Relaxed structures: I4/mmm In(101) on P213 CoSi(110)

11 cells of In(101) on 4 of CoSi(110), with [1-2-1] along [001]; the film is strained by +4.7% and −1.3% in the plane and −2.5% along its normal. The learned potential PET-MAD placed the film on the substrate, for up to three pairs of terminations. DFT then relaxed up to 6 Å on each side of the interface, with the rest of the substrate held and the rest of the film rigid, and the same atoms of each slab alone.

The interface (Co64In55Si64), relaxed in r2SCAN+rVV10:
183
Lattice="8.7518 0 0 0 12.3769 0 0 0 38.4" pbc="T T F"
Si 2.651 6.063 7.141
Si 7.027 6.063 7.141
Si 2.651 12.252 7.141
Si 7.027 12.252 7.141
Si 1.74 3.649 7.699
Si 6.116 3.649 7.699
Co 0.485 5.526 7.715
Co 4.861 5.526 7.715
Si 1.74 9.838 7.699
Si 6.116 9.838 7.699
Co 0.485 11.714 7.715
Co 4.861 11.714 7.715
Co 3.889 3.165 8.357
Co 8.265 3.165 8.357
Co 3.889 9.353 8.357
Co 8.265 9.353 8.357
Co 1.746 1.526 8.529
Co 6.121 1.526 8.529
Co 1.746 7.715 8.529
Co 6.121 7.715 8.529
Si 3.974 1.011 9.034
Si 8.35 1.011 9.034
Si 3.974 7.2 9.034
Si 8.35 7.2 9.034
Co 2.652 5.308 9.276
Co 7.028 5.308 9.276
Co 2.652 11.496 9.276
Co 7.028 11.496 9.276
Si 0.41 4.651 9.787
Si 4.786 4.651 9.787
Si 0.41 10.839 9.787
Si 4.786 10.839 9.787
Si 2.595 3.07 10.15
Si 6.971 3.07 10.15
Si 2.595 9.258 10.15
Si 6.971 9.258 10.15
Si 1.777 0.593 10.723
Si 6.153 0.593 10.723
Co 0.465 2.43 10.747
Co 4.841 2.43 10.747
Si 1.777 6.781 10.723
Si 6.153 6.781 10.723
Co 0.465 8.618 10.747
Co 4.841 8.618 10.747
Co 3.909 0.003 11.395
Co 8.285 0.003 11.395
Co 3.909 6.191 11.395
Co 8.285 6.191 11.395
Co 1.726 4.641 11.643
Co 6.102 4.641 11.643
Co 1.726 10.829 11.643
Co 6.102 10.829 11.643
Co 2.651 2.203 12.281
Co 7.027 2.203 12.281
Si 3.966 4.063 12.269
Si 8.342 4.063 12.269
Co 2.651 8.391 12.281
Co 7.027 8.391 12.281
Si 3.966 10.252 12.269
Si 8.342 10.252 12.269
Si 0.41 1.547 12.846
Si 4.786 1.547 12.846
Si 0.41 7.736 12.846
Si 4.786 7.736 12.846
Si 2.598 0 13.234
Si 6.974 0 13.234
Si 2.598 6.188 13.234
Si 6.974 6.188 13.234
Si 1.777 3.667 13.83
Si 6.147 3.67 13.824
Co 0.464 5.54 13.822
Co 4.836 5.542 13.824
Si 1.774 9.858 13.825
Si 6.149 9.859 13.828
Co 0.459 11.729 13.824
Co 4.837 11.729 13.824
Co 3.92 3.095 14.461
Co 8.298 3.093 14.451
Co 3.92 9.283 14.46
Co 8.294 9.284 14.46
Co 1.729 1.537 14.723
Co 6.099 1.538 14.723
Co 1.725 7.729 14.72
Co 6.096 7.73 14.722
Si 3.965 0.965 15.375
Si 8.337 0.961 15.363
Co 2.647 5.294 15.373
Co 7.029 5.298 15.361
Si 3.959 7.155 15.371
Si 8.337 7.155 15.363
Co 2.65 11.48 15.366
Co 7.021 11.482 15.377
Si 0.421 4.653 15.943
Si 4.781 4.666 15.946
Si 0.417 10.849 15.941
Si 4.788 10.852 15.944
Si 2.606 3.093 16.336
Si 6.966 3.099 16.296
Si 2.587 9.277 16.317
Si 6.96 9.273 16.32
Co 0.475 2.437 16.848
Co 4.837 2.458 16.874
Co 0.456 8.636 16.873
Co 4.829 8.638 16.88
Si 1.79 0.547 16.994
Si 6.163 0.547 17.011
Si 1.778 6.733 16.965
Si 6.148 6.742 16.975
Co 3.925 0.028 17.594
Co 8.301 0.007 17.584
Co 3.923 6.213 17.591
Co 8.304 6.189 17.562
Co 1.698 4.593 17.829
Co 6.068 4.609 17.777
Co 1.695 10.781 17.795
Co 6.05 10.783 17.803
Co 7.057 2.224 18.385
Si 8.314 4.062 18.372
Si 3.921 10.276 18.375
Si 8.282 10.279 18.359
Co 2.673 2.203 18.484
Si 3.969 4.086 18.451
Co 2.659 8.397 18.457
Co 7.034 8.379 18.452
Si 0.42 1.602 18.944
Si 4.879 1.631 18.972
Si 0.438 7.758 18.958
Si 4.83 7.823 19.008
In 6.958 6.037 19.931
In 2.506 6.229 19.982
In 2.838 0.283 20.3
In 5.557 11.308 20.512
In 1.645 3.473 20.591
In 2.009 9.754 20.58
In 8.555 12.016 20.687
In 6.736 2.108 21.012
In 7.663 9.085 21.03
In 4.747 4.392 21.23
In 4.84 7.64 21.876
In 8.722 5.442 22.19
In 2.595 6.263 23.244
In 2.164 0.009 23.305
In 5.287 1.003 23.419
In 8.629 2.389 23.424
In 2.99 3.124 23.414
In 4.659 10.257 23.407
In 1.633 9.159 23.465
In 7.824 11.388 23.612
In 7.367 7.861 23.662
In 6.243 4.753 23.754
In 7.488 1.016 26.13
In 1.919 2.142 26.13
In 5.101 3.267 26.13
In 8.284 4.392 26.13
In 2.714 5.517 26.13
In 5.897 6.642 26.13
In 0.327 7.768 26.13
In 3.51 8.893 26.13
In 6.692 10.018 26.13
In 1.123 11.143 26.13
In 4.306 12.268 26.13
In 0.623 0.682 28.69
In 3.806 1.808 28.69
In 6.988 2.933 28.69
In 1.419 4.058 28.69
In 4.601 5.183 28.69
In 7.784 6.308 28.69
In 2.215 7.433 28.69
In 5.397 8.559 28.69
In 8.58 9.684 28.69
In 3.01 10.809 28.69
In 6.193 11.934 28.69
In 2.528 0.33 31.345
In 5.71 1.455 31.345
In 0.141 2.58 31.345
In 3.323 3.705 31.345
In 6.506 4.83 31.345
In 0.936 5.955 31.345
In 4.119 7.081 31.345
In 7.301 8.206 31.345
In 1.732 9.331 31.345
In 4.915 10.456 31.345
In 8.097 11.581 31.345

The strained slab of I4/mmm In(101) alone (In55), relaxed in r2SCAN+rVV10:
55
Lattice="8.7518 0 0 0 12.3769 0 0 0 24" pbc="T T F"
In 0.42 0.306 6.795
In 3.607 1.427 6.795
In 6.784 2.555 6.796
In 1.216 3.676 6.797
In 4.395 4.804 6.796
In 7.583 5.929 6.796
In 2.009 7.054 6.797
In 5.191 8.175 6.792
In 8.378 9.304 6.794
In 2.809 10.433 6.791
In 5.993 11.552 6.795
In 2.359 0.037 9.411
In 5.542 1.163 9.412
In 8.724 2.287 9.413
In 3.156 3.412 9.413
In 6.337 4.54 9.412
In 0.769 5.664 9.414
In 3.949 6.792 9.413
In 7.131 7.914 9.411
In 1.562 9.043 9.411
In 4.744 10.163 9.411
In 7.927 11.29 9.412
In 7.451 0.884 12.001
In 1.882 2.009 12.001
In 5.064 3.134 12.001
In 8.247 4.259 12.001
In 2.678 5.385 12.001
In 5.86 6.51 12.001
In 0.291 7.635 12.001
In 3.473 8.76 12.001
In 6.656 9.885 12.001
In 1.086 11.01 12.001
In 4.269 12.136 12.001
In 0.587 0.55 14.561
In 3.769 1.675 14.561
In 6.952 2.8 14.561
In 1.382 3.925 14.561
In 4.565 5.051 14.561
In 7.747 6.176 14.561
In 2.178 7.301 14.561
In 5.36 8.426 14.561
In 8.543 9.551 14.561
In 2.974 10.676 14.561
In 6.156 11.802 14.561
In 2.491 0.197 17.216
In 5.673 1.322 17.216
In 0.104 2.447 17.216
In 3.287 3.572 17.216
In 6.469 4.698 17.216
In 0.9 5.823 17.216
In 4.082 6.948 17.216
In 7.265 8.073 17.216
In 1.695 9.198 17.216
In 4.878 10.323 17.216
In 8.06 11.449 17.216
